Relaxed point defects in Cu2HgGeS4 (Pmn21)

Each is one defect in a periodic cell, named by the atoms that it adds and removes. Nearby atoms may have rearranged, and its site needn't be the most stable one. Unless it was free, the lattice is the bulk crystal's, which may come from another functional.

One interstitial P atom (Cu16Ge8Hg8PS32, charge -1), loosely relaxed in r2SCAN:
65
Lattice="7.7042 6.544 -6.3155 7.7042 -6.544 -6.3155 -7.7042 6.544 -6.3155" pbc="T T T"
Cu 5.758 5.413 -15.682
Ge 3.846 8.667 -15.726
S 3.855 4.296 -15.123
S 7.732 4.688 -14.827
S 5.578 7.557 -14.794
Cu 13.044 0.771 -12.758
Cu 2.246 0.93 -12.696
Cu 1.963 7.903 -12.664
Cu 5.944 1.143 -12.598
Cu 9.669 1.161 -12.601
Hg 3.661 4.287 -12.554
Ge 7.729 4.471 -12.594
Ge -0.002 11.063 -12.57
Ge 0.075 4.69 -12.499
Cu 5.891 7.686 -12.519
S 0.01 8.875 -12.074
S 7.788 2.308 -12.003
P 0.792 2.676 -11.764
S 5.929 5.503 -11.783
S 5.975 -0.971 -11.687
S 9.5 -0.957 -11.692
S 4.047 1.896 -11.67
S 11.563 1.99 -11.664
S 1.83 5.852 -11.683
S 3.911 8.539 -11.718
Hg -0.321 2.237 -9.674
Hg 7.642 2.363 -9.462
Cu 5.761 5.292 -9.547
Ge 3.75 8.659 -9.479
Hg 0.002 8.882 -9.543
Cu 1.986 -1.095 -9.384
Cu 5.78 -1.069 -9.419
Cu 9.678 -1.082 -9.426
Ge 3.814 2.069 -9.418
Cu -1.862 5.464 -9.405
Cu 1.903 5.484 -9.415
Ge -3.741 8.675 -9.441
S 3.893 -2.259 -8.855
S -3.805 4.31 -8.893
S 3.813 4.267 -8.922
S 5.37 7.398 -8.723
S 5.627 1.061 -8.553
S 9.76 1.081 -8.594
S -1.973 7.609 -8.557
S 1.986 7.626 -8.559
S 2.065 1.036 -8.534
S 7.718 4.741 -8.504
S 7.728 -1.735 -8.442
S 0.027 4.625 -8.432
S 7.49 -5.174 -6.685
Hg 3.756 4.271 -6.397
Hg -3.774 4.359 -6.354
Hg 3.927 -2.162 -6.316
Cu 1.898 1.174 -6.264
Cu 5.794 1.232 -6.298
Ge 0.029 4.463 -6.212
S 0.036 2.309 -5.524
S 1.786 -0.983 -5.419
S 5.935 -0.865 -5.361
S 3.866 1.939 -5.364
S 5.847 5.373 -5.323
S -5.872 5.463 -5.34
Cu 1.969 -1.125 -3.159
Hg -0.058 2.31 -2.89
S 2.267 0.987 -2.331

One interstitial P atom (Cu16Ge8Hg8PS32, charge +1), loosely relaxed in r2SCAN:
65
Lattice="7.7042 6.544 -6.3155 7.7042 -6.544 -6.3155 -7.7042 6.544 -6.3155" pbc="T T T"
Cu 5.728 5.415 -15.868
S 3.826 4.284 -15.224
S 7.674 4.615 -14.861
S 5.594 7.544 -14.949
Hg 3.83 4.511 -12.692
Cu 1.825 7.71 -12.694
Cu 5.77 7.772 -12.682
Cu 5.754 1.142 -12.629
Cu 9.61 1.144 -12.649
Cu 13.504 1.082 -12.635
Ge 7.693 4.447 -12.598
Cu 1.944 1.153 -12.539
S -0.021 2.33 -12.067
S 7.692 2.264 -12.072
S -0.056 8.822 -12.064
S 1.705 5.598 -11.76
S 5.956 5.609 -11.788
S 11.552 1.906 -11.746
S 3.899 2.143 -11.748
S 3.78 8.311 -11.67
S 2.833 -0.779 -11.531
P 0.805 -0.531 -11.363
Cu 1.95 -1.258 -9.469
Cu 5.745 -1.118 -9.486
Cu 9.625 -1.123 -9.481
Ge 3.828 2.139 -9.482
Ge 11.528 2.076 -9.512
Hg 7.658 2.249 -9.526
Hg -0.014 2.266 -9.468
Cu -1.953 5.429 -9.494
Cu 1.9 5.428 -9.489
Cu 5.754 5.433 -9.529
Hg -0.054 8.754 -9.522
Ge -3.886 8.64 -9.425
Ge 3.825 8.605 -9.431
S -3.874 4.263 -8.953
S 3.83 4.31 -8.932
S 3.877 -2.31 -8.828
S 7.681 -1.874 -8.573
S 5.575 1.019 -8.623
S 9.756 1.018 -8.633
S 2.082 1.056 -8.559
S 7.652 4.628 -8.563
S -0.025 4.653 -8.551
S -2.118 7.542 -8.582
S 2.039 7.549 -8.599
S 5.61 7.539 -8.6
Hg -3.442 3.918 -6.523
Hg 3.612 4.145 -6.424
Hg 3.812 -2.23 -6.252
Ge 7.673 -2.039 -6.336
Cu 1.866 1.175 -6.294
Cu 5.753 1.151 -6.346
Ge 7.432 4.433 -6.34
Ge 0.021 4.492 -6.299
S -0.029 2.313 -5.718
S 5.908 -0.981 -5.452
S 5.602 5.473 -5.511
S 1.738 -0.982 -5.426
S -1.739 5.558 -5.44
S 1.759 5.57 -5.434
S 3.822 1.842 -5.348
Hg -0.026 2.274 -3.162
Cu 1.9 -1.125 -3.139
S 2.047 0.999 -2.239

One interstitial P atom (Cu16Ge8Hg8PS32, atomic moments summing to 0.8 μB), loosely relaxed in r2SCAN:
65
Lattice="7.7042 6.544 -6.3155 7.7042 -6.544 -6.3155 -7.7042 6.544 -6.3155" pbc="T T T"
Cu 5.763 5.411 -15.692
Ge 3.852 8.67 -15.734
S 3.849 4.298 -15.144
S 7.734 4.696 -14.822
S 5.569 7.54 -14.796
Cu 13.03 0.735 -12.782
Cu 1.979 7.857 -12.673
Cu 2.124 1.087 -12.633
Cu 5.92 1.138 -12.602
Cu 9.663 1.157 -12.61
Hg 3.778 4.327 -12.588
Ge 7.733 4.47 -12.588
Ge 0.006 11.042 -12.571
Ge 0.114 4.705 -12.548
Cu 5.869 7.701 -12.522
S 0.041 8.859 -12.062
S 7.772 2.303 -12.004
S 5.95 5.529 -11.751
S 4.011 1.918 -11.667
S 11.564 1.986 -11.674
P 0.642 2.661 -11.712
S 1.867 5.801 -11.691
S 3.902 8.544 -11.715
Hg -0.219 2.2 -9.487
Hg 7.655 2.367 -9.464
Cu 5.749 5.322 -9.51
Ge 3.739 8.69 -9.483
Hg -0.014 8.889 -9.526
Cu 1.978 -1.087 -9.403
Cu 5.776 -1.071 -9.426
Cu 9.673 -1.076 -9.44
Ge 3.821 2.085 -9.405
Cu -1.865 5.46 -9.416
Cu 1.899 5.488 -9.417
Ge -3.752 8.673 -9.437
S 3.881 -2.237 -8.854
S -3.805 4.312 -8.899
S 3.807 4.278 -8.904
S 5.398 7.454 -8.731
S 5.631 1.061 -8.56
S 9.765 1.08 -8.606
S -1.993 7.595 -8.559
S 1.992 7.627 -8.567
S 7.729 -1.766 -8.475
S 2.077 1.029 -8.52
S 7.716 4.743 -8.501
S 0.022 4.625 -8.449
S 7.49 -5.206 -6.672
Hg 3.738 4.218 -6.374
Hg -3.786 4.359 -6.36
Hg 3.922 -2.163 -6.318
Cu 1.914 1.158 -6.252
Cu 5.831 1.204 -6.298
Ge 0.026 4.471 -6.218
S 0.042 2.304 -5.577
S 1.793 -0.99 -5.412
S 5.973 -0.902 -5.377
S 3.89 1.892 -5.357
S -5.878 5.497 -5.357
S -1.736 5.571 -5.377
S 1.799 5.582 -5.391
S 5.846 5.356 -5.33
Cu 1.969 -1.117 -3.149
Hg -0.044 2.32 -2.978
S 2.238 1.004 -2.311

One interstitial Cl atom (ClCu16Ge8Hg8S32, charge -1), loosely relaxed in r2SCAN:
65
Lattice="7.7042 6.544 -6.3155 7.7042 -6.544 -6.3155 -7.7042 6.544 -6.3155" pbc="T T T"
Cu 5.745 5.353 -15.826
S 3.853 4.253 -15.198
S 7.699 4.667 -14.882
S 5.469 7.444 -14.834
Cu 2.003 1.115 -12.744
Cu 5.916 1.148 -12.685
Cu 13.428 1.093 -12.706
Cu 9.663 1.157 -12.674
Cu 1.952 7.748 -12.74
Hg 3.742 4.232 -12.619
Ge 7.72 4.441 -12.636
Ge 0.01 11.03 -12.634
Cu 5.828 7.658 -12.523
S 7.777 2.28 -12.058
S 0.015 8.84 -12.127
S 3.995 1.835 -11.781
S 5.937 5.487 -11.786
S 1.77 5.669 -11.842
S 11.586 1.947 -11.734
S 3.85 8.496 -11.74
Cl 1.389 2.865 -10.541
Hg 0.02 8.858 -9.594
Cu 1.943 -1.172 -9.509
Cu 9.746 -1.063 -9.524
Cu 5.66 -1.049 -9.502
Ge 3.683 2.13 -9.52
Ge 11.562 2.162 -9.493
Hg 7.569 2.269 -9.5
Cu 5.809 5.346 -9.531
Cu -1.817 5.416 -9.475
Cu 1.905 5.411 -9.473
Ge -3.778 8.617 -9.46
Ge 3.795 8.59 -9.49
S 3.851 -2.315 -8.92
S -3.759 4.316 -8.906
S 3.868 4.311 -8.915
S 9.784 1.111 -8.687
Hg -0.036 1.878 -8.701
S 5.492 7.442 -8.693
S 7.71 -1.48 -8.65
S 5.536 1.087 -8.641
S 7.755 4.673 -8.557
S -1.976 7.563 -8.633
S 1.999 7.558 -8.634
S -0.007 4.573 -8.389
S 2.266 0.792 -8.339
S 7.638 -4.292 -6.655
Ge 7.75 -2.037 -6.478
Hg 3.925 -2.195 -6.379
Cu 5.812 1.109 -6.378
Hg 3.882 4.262 -6.391
Hg -3.855 4.341 -6.347
Ge 0.01 4.497 -6.183
Cu 1.905 1.139 -6.092
S 0.006 2.305 -5.531
S 1.834 5.578 -5.456
S 1.79 -1.054 -5.431
S 6.003 -1.02 -5.448
S 3.929 1.918 -5.385
S -5.933 5.584 -5.448
S -1.78 5.587 -5.427
S 5.939 5.552 -5.448
Cu 2.002 -1.19 -3.182
Hg -0.042 2.466 -2.986
S 2.198 0.944 -2.388

One interstitial Cl atom (ClCu16Ge8Hg8S32, charge +1), loosely relaxed in r2SCAN:
65
Lattice="7.7042 6.544 -6.3155 7.7042 -6.544 -6.3155 -7.7042 6.544 -6.3155" pbc="T T T"
Cu 5.724 5.352 -15.822
S 3.795 4.283 -15.223
S 7.682 4.664 -14.878
S 5.494 7.452 -14.872
Cu 2.61 0.631 -12.811
Cu 5.951 1.081 -12.698
Cu 9.576 1.093 -12.652
Cu 13.299 1.089 -12.681
Hg 3.767 4.37 -12.684
Ge 7.671 4.445 -12.639
Cu 1.859 7.671 -12.632
Cu 5.804 7.665 -12.584
Ge 0.022 11.003 -12.642
S 7.743 2.275 -12.051
S -0.049 8.831 -12.094
S -0.801 2.649 -11.752
S 5.904 5.515 -11.769
S 4.118 1.943 -11.728
S 11.438 1.954 -11.716
Cl 1.331 2.193 -11.726
S 1.655 5.559 -11.747
S 3.817 8.362 -11.69
Hg 0.032 8.848 -9.557
Cu 1.955 -1.201 -9.459
Cu 5.765 -1.115 -9.496
Cu 9.588 -1.108 -9.471
Ge 3.857 2.097 -9.47
Ge 11.502 2.089 -9.461
Hg 7.67 2.29 -9.506
Cu 1.873 5.443 -9.48
Cu 5.744 5.37 -9.505
Cu -1.924 5.468 -9.491
Ge 3.838 8.624 -9.457
S 3.8 4.286 -8.95
S 3.88 -2.291 -8.898
Hg -0.082 2.132 -8.924
S -3.818 4.266 -8.92
S 2.124 0.938 -8.589
S 5.615 1.02 -8.608
S 9.732 1.02 -8.597
S 7.703 4.678 -8.563
S 5.597 7.5 -8.618
S -2.045 7.593 -8.64
S 2.055 7.56 -8.602
S 7.66 -1.895 -8.537
S -0.023 4.62 -8.53
Hg 3.804 -2.177 -6.361
Cu 5.696 1.324 -6.367
Hg -3.728 4.136 -6.39
Hg 3.879 4.359 -6.402
Ge 7.481 -1.859 -6.302
Cu 1.871 1.113 -6.311
Ge 0.009 4.446 -6.261
S -0.014 2.277 -5.641
S 1.717 -1.005 -5.45
S 5.764 -0.759 -5.446
S 3.761 2.002 -5.413
S -5.838 5.343 -5.419
S -1.771 5.528 -5.448
S 1.774 5.536 -5.429
S 5.961 5.566 -5.447
Cu 1.961 -1.207 -3.205
Ge 3.865 2.116 -3.175
Hg 0.017 2.217 -3.013
S 2.155 0.927 -2.34

One interstitial Cl atom (ClCu16Ge8Hg8S32, atomic moments summing to 0.8 μB), relaxed in r2SCAN:
65
Lattice="7.7042 6.544 -6.3155 7.7042 -6.544 -6.3155 -7.7042 6.544 -6.3155" pbc="T T T"
Cu 5.735 5.365 -15.799
S 3.812 4.284 -15.193
S 7.699 4.663 -14.872
S 5.526 7.476 -14.88
Cu 2.631 0.73 -12.759
Cu 6.019 1.017 -12.709
Cu 9.46 0.98 -12.684
Cu 13.207 1.042 -12.706
Hg 3.678 4.317 -12.633
Ge 7.696 4.454 -12.631
Cu 5.782 7.645 -12.6
Cu 1.849 7.704 -12.607
Ge 0.061 11.06 -12.639
S -0.038 8.896 -12.092
S 7.749 2.284 -12.039
Cl 1.304 2.229 -11.769
S 5.909 5.494 -11.785
S 11.274 1.845 -11.708
S 4.246 1.939 -11.733
S 1.65 5.59 -11.733
S 3.821 8.374 -11.68
Hg 0.042 8.851 -9.553
Cu 5.792 -1.141 -9.464
Cu 9.59 -1.119 -9.458
Ge 3.867 2.083 -9.5
Ge 11.496 2.055 -9.476
Hg 7.69 2.283 -9.49
Cu 1.878 5.415 -9.473
Cu 5.75 5.366 -9.525
Cu -1.93 5.496 -9.518
Ge -3.831 8.669 -9.475
Cu 1.982 -1.187 -9.442
Ge 3.846 8.633 -9.443
Hg -0.061 2.142 -9.279
S 3.814 4.274 -8.952
S -3.81 4.248 -8.944
S 3.886 -2.296 -8.844
S 2.12 0.965 -8.597
S 5.623 1.019 -8.61
S 9.733 1.006 -8.563
S 7.716 4.693 -8.566
S 2.056 7.542 -8.619
S 5.597 7.49 -8.629
S -2.028 7.604 -8.637
S 7.683 -1.924 -8.479
S -0.034 4.605 -8.535
Cu 5.686 1.452 -6.388
Hg -3.726 4.143 -6.418
Hg 3.942 4.361 -6.413
Hg 3.973 -2.214 -6.254
Cu 1.868 1.1 -6.322
Ge 0.007 4.368 -6.284
Ge 7.469 -1.929 -6.219
S -0.026 2.215 -5.651
S 1.768 -1.025 -5.472
S 5.835 -0.587 -5.459
S 6.404 -3.71 -5.396
S 3.731 2.022 -5.395
S -5.796 5.386 -5.409
S -1.746 5.481 -5.433
S 1.765 5.455 -5.428
S 5.984 5.58 -5.426
Cu 1.972 -1.199 -3.221
Hg 0.045 2.218 -3.003
S 2.18 0.919 -2.323

One interstitial O atom (Cu16Ge8Hg8OS32, charge -2), loosely relaxed in r2SCAN:
65
Lattice="7.7042 6.544 -6.3155 7.7042 -6.544 -6.3155 -7.7042 6.544 -6.3155" pbc="T T T"
Cu 5.763 5.415 -15.778
S 3.83 4.316 -15.188
S 7.679 4.583 -14.865
S 5.652 7.573 -14.934
Cu 9.668 1.07 -12.7
Cu 13.46 1.115 -12.682
Cu 1.957 1.18 -12.662
Cu 1.906 7.734 -12.696
Cu 5.874 1.111 -12.628
Hg 3.703 4.185 -12.592
Ge 0.014 4.427 -12.62
Ge 7.709 4.419 -12.615
Cu 5.811 7.664 -12.642
Ge 0.01 11.011 -12.611
S -0.039 2.245 -12.218
S 7.781 2.245 -12.054
S -0.02 8.827 -12.061
S 5.928 5.507 -11.807
S 1.743 5.631 -11.825
S 3.935 1.84 -11.736
S 11.56 1.92 -11.738
S 3.86 8.443 -11.732
O 1.853 3.179 -10.035
Cu 1.911 -1.24 -9.514
Cu 9.631 -1.056 -9.456
Ge 11.561 2.121 -9.491
Hg 7.434 2.212 -9.474
Ge 3.372 2.295 -9.538
Cu 1.993 5.126 -9.508
Cu -1.95 5.451 -9.497
Cu 5.962 5.458 -9.541
Ge 3.867 8.582 -9.471
Hg 0.106 8.733 -9.49
Cu 5.697 -1.049 -9.411
Hg 0.015 2.138 -9.439
Ge -3.829 8.68 -9.443
S 3.842 -2.33 -8.91
S -3.814 4.291 -8.894
S 4.118 4.372 -8.806
S 2.123 7.405 -8.661
S 5.444 1.075 -8.637
S 9.78 1.094 -8.642
S -2.068 7.585 -8.596
S 5.68 7.563 -8.649
S 7.679 -1.806 -8.548
S 7.817 4.627 -8.537
S -0.058 4.791 -8.453
S 2.186 0.729 -8.414
Hg 3.876 -2.208 -6.365
Cu 5.788 1.139 -6.403
Hg 3.851 4.25 -6.342
Hg -3.824 4.31 -6.323
Ge -0.031 4.49 -6.285
Cu 1.895 1.123 -6.213
S -0.005 2.291 -5.718
S 5.95 -0.993 -5.451
S 1.768 -1.04 -5.412
S 3.872 1.89 -5.357
S 1.776 5.523 -5.413
S -5.921 5.558 -5.448
S -1.785 5.551 -5.366
S 5.952 5.555 -5.425
Cu 2.008 -1.105 -3.151
Hg 0.03 2.383 -3.167
S 2.094 1.041 -2.31

One interstitial O atom (Cu16Ge8Hg8OS32), loosely relaxed in r2SCAN:
65
Lattice="7.7042 6.544 -6.3155 7.7042 -6.544 -6.3155 -7.7042 6.544 -6.3155" pbc="T T T"
Ge 3.859 8.641 -15.76
Cu 5.727 5.37 -15.745
S 3.801 4.266 -15.171
S 5.572 7.509 -14.856
S 7.686 4.645 -14.817
Cu 1.93 7.827 -12.661
Cu 2.026 0.744 -12.57
Cu 9.592 1.144 -12.626
Cu 13.433 1.052 -12.645
Cu 5.739 1.161 -12.623
O 0.684 3.091 -12.586
Hg 3.744 4.255 -12.612
Ge 7.673 4.431 -12.577
Cu 5.832 7.635 -12.586
Ge -0.021 10.925 -12.578
S -0.063 8.743 -12.054
S 7.676 2.247 -12.04
S 0.018 1.746 -11.947
S 3.79 1.873 -11.675
S 11.542 1.869 -11.688
S 5.9 5.496 -11.733
S 1.808 5.739 -11.733
S 3.896 8.436 -11.679
Cu 5.702 -1.055 -9.543
Cu 9.664 -1.066 -9.524
Hg -0.041 2.193 -9.496
Hg 7.661 2.283 -9.493
Cu -1.892 5.437 -9.455
Cu 5.758 5.411 -9.455
Cu 1.892 5.464 -9.451
Hg -0.017 8.831 -9.505
Cu 1.933 -1.152 -9.406
Ge 3.803 2.096 -9.426
Ge -3.88 8.626 -9.409
Ge 3.855 8.653 -9.444
S 3.871 -2.255 -8.875
S -3.832 4.296 -8.939
S 3.811 4.295 -8.906
S 7.672 -1.72 -8.659
S 5.589 1.035 -8.58
S 9.767 1.06 -8.609
S -2.087 7.557 -8.58
S 2.067 7.594 -8.583
S 5.623 7.559 -8.594
S 2.083 0.98 -8.531
S 0.002 4.572 -8.54
S 7.688 4.646 -8.5
Ge 7.777 -1.738 -6.433
Hg -3.73 4.213 -6.417
Hg 3.846 4.236 -6.355
Hg 3.785 -2.313 -6.349
Cu 1.876 1.094 -6.261
Cu 5.717 1.081 -6.288
Ge 0.013 4.428 -6.283
S -0.003 2.268 -5.651
S 1.79 5.539 -5.479
S -1.767 5.556 -5.484
S 5.924 -1.072 -5.43
S 1.751 -1.042 -5.404
S -5.87 5.243 -5.364
S 5.92 5.468 -5.392
S 3.808 1.879 -5.34
Cu 1.923 -1.137 -3.129
Hg 0.034 2.345 -3.044
S 2.065 0.975 -2.215

One interstitial O atom (Cu16Ge8Hg8OS32, charge +2), loosely relaxed in r2SCAN:
65
Lattice="7.7042 6.544 -6.3155 7.7042 -6.544 -6.3155 -7.7042 6.544 -6.3155" pbc="T T T"
Ge 3.908 8.66 -15.763
Cu 5.757 5.392 -15.737
S 3.833 4.285 -15.187
S 5.65 7.549 -14.896
S 7.7 4.645 -14.814
Cu 13.447 0.909 -12.609
Cu 5.793 1.208 -12.62
Cu 9.664 1.187 -12.625
Hg 3.805 4.305 -12.642
Ge 7.691 4.453 -12.573
Cu 1.98 7.749 -12.622
Cu 5.853 7.653 -12.61
Ge -0.009 10.89 -12.594
Cu 2.019 0.828 -12.536
S -0.007 8.714 -12.057
S 7.727 2.27 -12.027
S 0.017 1.736 -11.943
S 3.821 1.914 -11.698
S 11.617 1.909 -11.704
S 5.915 5.524 -11.731
S 1.785 5.623 -11.729
S 3.923 8.438 -11.684
Cu 5.715 -1.011 -9.55
Cu 9.728 -1.039 -9.545
Hg 0.035 2.311 -9.476
Hg 7.733 2.264 -9.475
Hg 0.008 8.838 -9.511
Cu 1.954 -1.16 -9.401
Ge 3.824 2.123 -9.443
Cu 5.782 5.43 -9.443
Cu -1.909 5.481 -9.435
Cu 1.933 5.492 -9.423
Ge -3.868 8.643 -9.421
Ge 3.892 8.666 -9.441
S 3.902 -2.23 -8.889
S -3.817 4.308 -8.926
S 3.832 4.315 -8.909
S 7.711 -1.634 -8.719
S 2.091 0.995 -8.566
S 5.606 1.074 -8.593
S 9.832 1.059 -8.593
S -2.07 7.598 -8.58
S 2.098 7.615 -8.588
S 5.657 7.564 -8.573
S 7.706 4.639 -8.515
S 0.011 4.65 -8.54
O 7.975 -3.542 -6.589
Ge 7.723 -1.716 -6.485
Hg -3.752 4.231 -6.398
Hg 3.783 4.208 -6.369
Hg 3.786 -2.252 -6.346
Cu 1.887 1.13 -6.292
Cu 5.747 1.123 -6.303
Ge 0.006 4.462 -6.283
S 0.013 2.302 -5.661
S -1.779 5.591 -5.501
S 1.792 5.58 -5.494
S 1.758 -1 -5.409
S 5.914 -1.02 -5.428
S 3.825 1.875 -5.352
S -5.893 5.299 -5.367
S 5.902 5.369 -5.39
Cu 1.932 -1.125 -3.122
Hg 0.054 2.389 -3.053
S 2.083 0.987 -2.223

One interstitial O atom (Cu16Ge8Hg8OS32, charge -1, atomic moments summing to 0.9 μB), loosely relaxed in r2SCAN:
65
Lattice="7.7042 6.544 -6.3155 7.7042 -6.544 -6.3155 -7.7042 6.544 -6.3155" pbc="T T T"
Cu 5.782 5.411 -15.779
S 3.839 4.312 -15.196
S 7.689 4.554 -14.874
S 5.635 7.567 -14.935
Cu 9.652 1.057 -12.685
Cu 13.488 1.138 -12.656
Cu 1.951 1.166 -12.659
Cu 1.902 7.748 -12.703
Cu 5.807 7.665 -12.651
Cu 5.852 1.104 -12.627
Hg 3.744 4.212 -12.608
Ge 0.009 4.437 -12.601
Ge 7.716 4.414 -12.622
Ge 0.012 11.008 -12.621
S 7.763 2.24 -12.061
S -0.011 2.254 -12.138
S -0.026 8.823 -12.072
S 5.94 5.512 -11.805
S 1.748 5.643 -11.826
S 3.915 1.858 -11.739
S 11.559 1.909 -11.736
S 3.858 8.43 -11.737
O 1.942 3.314 -9.982
Cu 1.921 -1.237 -9.508
Ge 11.55 2.109 -9.491
Hg 0.015 2.18 -9.454
Hg 7.449 2.179 -9.485
Ge 3.438 2.313 -9.537
Cu 2.074 5.139 -9.453
Cu -1.965 5.452 -9.504
Cu 5.992 5.478 -9.541
Ge 3.884 8.562 -9.487
Ge -3.85 8.677 -9.451
Hg 0.037 8.714 -9.52
Cu 5.687 -1.073 -9.416
Cu 9.622 -1.087 -9.435
S 3.822 -2.362 -8.904
S -3.826 4.282 -8.902
S 4.167 4.39 -8.764
S 5.418 1.062 -8.644
S 9.763 1.075 -8.649
S 2.114 7.406 -8.648
S -2.094 7.575 -8.591
S 5.688 7.57 -8.622
S 7.665 -1.823 -8.527
S 2.1 0.793 -8.502
S 7.82 4.594 -8.549
S -0.08 4.764 -8.457
Hg 3.873 -2.226 -6.358
Cu 5.775 1.14 -6.408
Cu 1.902 1.12 -6.272
Hg -3.835 4.299 -6.342
Hg 3.853 4.28 -6.281
Ge -0.024 4.481 -6.269
S -0.004 2.283 -5.733
S 5.941 -0.985 -5.453
S -5.919 5.546 -5.452
S 1.775 -1.034 -5.433
S 3.859 1.897 -5.373
S -1.79 5.536 -5.379
S 1.769 5.522 -5.395
S 5.965 5.562 -5.428
Cu 1.997 -1.101 -3.165
Hg 0.036 2.377 -3.184
S 2.078 1.037 -2.309

One interstitial O atom (Cu16Ge8Hg8OS32, charge +1, atomic moments summing to 0.9 μB), loosely relaxed in r2SCAN:
65
Lattice="7.7042 6.544 -6.3155 7.7042 -6.544 -6.3155 -7.7042 6.544 -6.3155" pbc="T T T"
Ge 3.904 8.664 -15.756
Cu 5.758 5.393 -15.738
S 3.83 4.29 -15.191
S 5.647 7.55 -14.895
S 7.7 4.649 -14.809
Cu 13.443 0.908 -12.605
Cu 5.773 1.204 -12.624
Cu 9.659 1.189 -12.628
Hg 3.823 4.302 -12.649
Ge 7.695 4.449 -12.57
Cu 1.976 7.744 -12.624
Cu 5.851 7.655 -12.616
Ge -0.005 10.895 -12.592
Cu 2.028 0.822 -12.549
S -0.007 8.72 -12.057
S 7.717 2.262 -12.034
S 0.02 1.728 -11.948
S 3.815 1.919 -11.685
S 11.612 1.907 -11.694
S 5.924 5.525 -11.727
S 1.791 5.619 -11.73
S 3.92 8.431 -11.674
Cu 5.712 -1.01 -9.559
Cu 9.726 -1.029 -9.552
Hg 0.025 2.315 -9.488
Hg 7.722 2.267 -9.481
Hg 0.007 8.846 -9.513
Cu 1.95 -1.16 -9.405
Ge 3.821 2.124 -9.431
Cu 5.785 5.429 -9.444
Cu -1.895 5.478 -9.438
Cu 1.929 5.496 -9.43
Ge -3.867 8.645 -9.418
Ge 3.89 8.667 -9.435
S 3.901 -2.231 -8.887
S -3.812 4.313 -8.927
S 3.832 4.318 -8.912
S 7.711 -1.621 -8.714
S 2.086 0.996 -8.567
S 5.605 1.074 -8.59
S 9.827 1.068 -8.59
S -2.069 7.597 -8.582
S 2.096 7.617 -8.585
S 5.657 7.566 -8.571
S 0.017 4.647 -8.532
S 7.708 4.637 -8.508
O 7.964 -3.541 -6.589
Ge 7.727 -1.715 -6.486
Hg -3.745 4.214 -6.399
Hg 3.786 4.206 -6.376
Hg 3.791 -2.26 -6.35
Cu 1.893 1.129 -6.294
Cu 5.749 1.119 -6.302
Ge 0.01 4.457 -6.277
S 0.014 2.294 -5.662
S -1.777 5.586 -5.501
S 1.797 5.578 -5.495
S 1.76 -1.003 -5.407
S 5.918 -1.025 -5.426
S -5.888 5.298 -5.366
S 5.906 5.367 -5.385
S 3.829 1.876 -5.345
Cu 1.934 -1.128 -3.128
Hg 0.042 2.405 -3.056
S 2.079 0.99 -2.229

One interstitial N atom (Cu16Ge8Hg8NS32, charge -3), loosely relaxed in r2SCAN:
65
Lattice="7.7042 6.544 -6.3155 7.7042 -6.544 -6.3155 -7.7042 6.544 -6.3155" pbc="T T T"
Cu 5.757 5.4 -15.811
S 3.824 4.347 -15.174
S 7.66 4.565 -14.886
S 5.591 7.535 -14.943
Cu 9.688 1.101 -12.728
Cu 13.463 1.139 -12.687
Cu 1.929 1.223 -12.654
Cu 1.899 7.695 -12.7
Cu 5.793 7.666 -12.658
Cu 5.812 1.135 -12.64
Hg 3.723 4.154 -12.566
Ge 7.697 4.417 -12.632
Ge 0.002 11.022 -12.605
S -0.045 2.294 -12.221
S 7.76 2.243 -12.103
S -0.006 8.835 -12.058
S 11.564 1.999 -11.775
S 5.923 5.518 -11.834
S 1.731 5.591 -11.798
S 3.853 8.433 -11.767
S 5.911 -0.966 -11.676
S 3.895 1.834 -11.695
N 1.775 3.003 -9.55
Cu 1.989 4.907 -9.561
Cu 6.007 5.439 -9.575
Cu 1.836 -1.183 -9.537
Cu 9.645 -1.044 -9.498
Ge 11.558 2.135 -9.528
Hg 7.528 2.202 -9.501
Cu -2.006 5.471 -9.538
Ge 3.914 8.539 -9.504
Ge -3.849 8.725 -9.456
Hg 0.133 8.691 -9.474
Cu 5.69 -1.05 -9.403
Ge 3.373 2.142 -9.396
Hg 0.031 1.992 -9.249
S 3.84 -2.393 -8.981
S -3.811 4.29 -8.878
S 4.165 4.371 -8.918
S 9.798 1.091 -8.656
S 2.166 7.398 -8.684
S 5.731 7.542 -8.669
S 7.687 -1.774 -8.586
S 5.561 1.101 -8.636
S -2.106 7.623 -8.616
S 7.834 4.633 -8.523
S -0.085 5.067 -8.46
S 2.637 0.384 -8.161
Hg 3.819 4.261 -6.483
Hg 3.833 -2.066 -6.445
Cu 5.768 1.201 -6.379
Ge 7.694 -2.103 -6.338
Hg -3.826 4.328 -6.288
Ge -0.036 4.567 -6.348
Cu 1.768 1.12 -6.233
S -0.035 2.347 -5.776
S 5.936 -0.959 -5.475
S 5.928 5.559 -5.45
S 1.711 -1.045 -5.351
S 3.819 1.932 -5.36
S 1.791 5.548 -5.442
S -5.938 5.594 -5.449
Hg 0.034 2.41 -3.204
Cu 2.022 -1.089 -3.106
S 2.084 1.069 -2.312
